Relaxed structures: ZnS0.4375Se0.5625/MgS on GaAs(001)

Each layer is strained to the substrate's lattice, and an alloy is one quasirandom cell.

A superlattice of the two layers (Mg24S33Se15Zn24), relaxed in r2SCAN:
96
Lattice="7.9917 0 0 0 7.9917 0 0 0 33.028" pbc="T T T"
Zn 0.052 0.004 0.609
Zn 3.937 0.02 0.643
Zn -0.001 4.001 0.554
Zn 3.994 3.978 0.588
S 1.983 0.015 1.954
Se 6.004 0.01 1.981
Se 1.985 3.991 1.964
Se 6.006 3.983 1.983
Zn 1.943 1.939 3.313
Zn 1.99 6.064 3.272
Zn 6.064 1.991 3.408
Zn 5.997 5.995 3.364
S 0.041 1.99 4.695
Se 3.968 1.989 4.702
Se 0.032 6.001 4.724
Se 3.961 6.002 4.72
Zn 0.078 3.918 6.044
Zn 3.923 0.008 6.123
Zn 0.073 0.076 6.052
Zn 3.919 3.985 6.109
S 1.975 0.022 7.422
Se 6.016 0.025 7.403
S 1.976 3.973 7.42
Se 6.015 3.976 7.407
Zn 1.988 1.998 8.722
Zn 1.932 5.992 8.658
Zn 5.998 1.991 8.837
Zn 6.07 6.006 8.772
S 0.033 1.989 10.042
S 3.959 1.986 10.033
S 0.04 6.006 10.046
Se 3.965 6.004 10.042
Zn 0.073 0.009 11.329
Zn 3.973 3.921 11.344
Zn 0.02 3.993 11.282
Zn 3.916 0.073 11.389
S 1.974 0.025 12.716
Se 6.011 0.019 12.682
Se 1.975 3.975 12.733
Se 6.013 3.968 12.695
Zn 1.989 6.065 14.022
Zn 1.919 1.93 14.098
Zn 6.074 1.982 14.133
Zn 5.992 5.996 14.059
Se 3.988 1.983 15.443
Se 3.982 6.006 15.446
S 0.009 1.98 15.47
Se 0.005 6.005 15.455
Mg 0.009 3.937 16.93
Mg 3.997 0.003 17.01
Mg 7.99 0.053 16.959
Mg 3.986 3.99 16.982
S 1.983 0.009 18.385
S 6.008 0.009 18.385
S 1.983 3.984 18.373
S 6.008 3.985 18.354
Mg 1.996 1.999 19.789
Mg 5.996 2.005 19.783
Mg 1.987 5.99 19.767
Mg 6.006 5.985 19.762
S 3.998 2 21.179
S 7.991 2 21.185
S 3.998 5.991 21.156
S 7.991 5.991 21.178
Mg 0.001 3.997 22.58
Mg 3.997 4.001 22.571
Mg 0 7.989 22.576
Mg 3.997 7.985 22.568
S 2.001 3.997 23.974
S 5.992 3.997 23.973
S 2.001 7.99 23.973
S 5.992 7.99 23.972
Mg 1.999 1.999 25.374
Mg 5.995 1.998 25.371
Mg 1.999 5.993 25.375
Mg 5.995 5.994 25.372
S 3.999 2.001 26.771
S 7.991 2.001 26.774
S 3.999 5.992 26.771
S 7.991 5.991 26.771
Mg 3.998 0 28.165
Mg 4.003 3.997 28.175
Mg 7.986 3.999 28.18
Mg 7.991 7.99 28.17
S 2.001 4 29.566
S 5.992 4.001 29.591
S 2.001 7.989 29.56
S 5.992 7.989 29.566
Mg 1.999 1.997 30.949
Mg 5.992 1.986 30.97
Mg 2.012 5.997 30.967
Mg 5.98 6.008 30.988
S 0.009 1.986 32.347
S 3.986 1.983 32.357
S 0.009 6.012 32.35
S 3.987 6.009 32.388
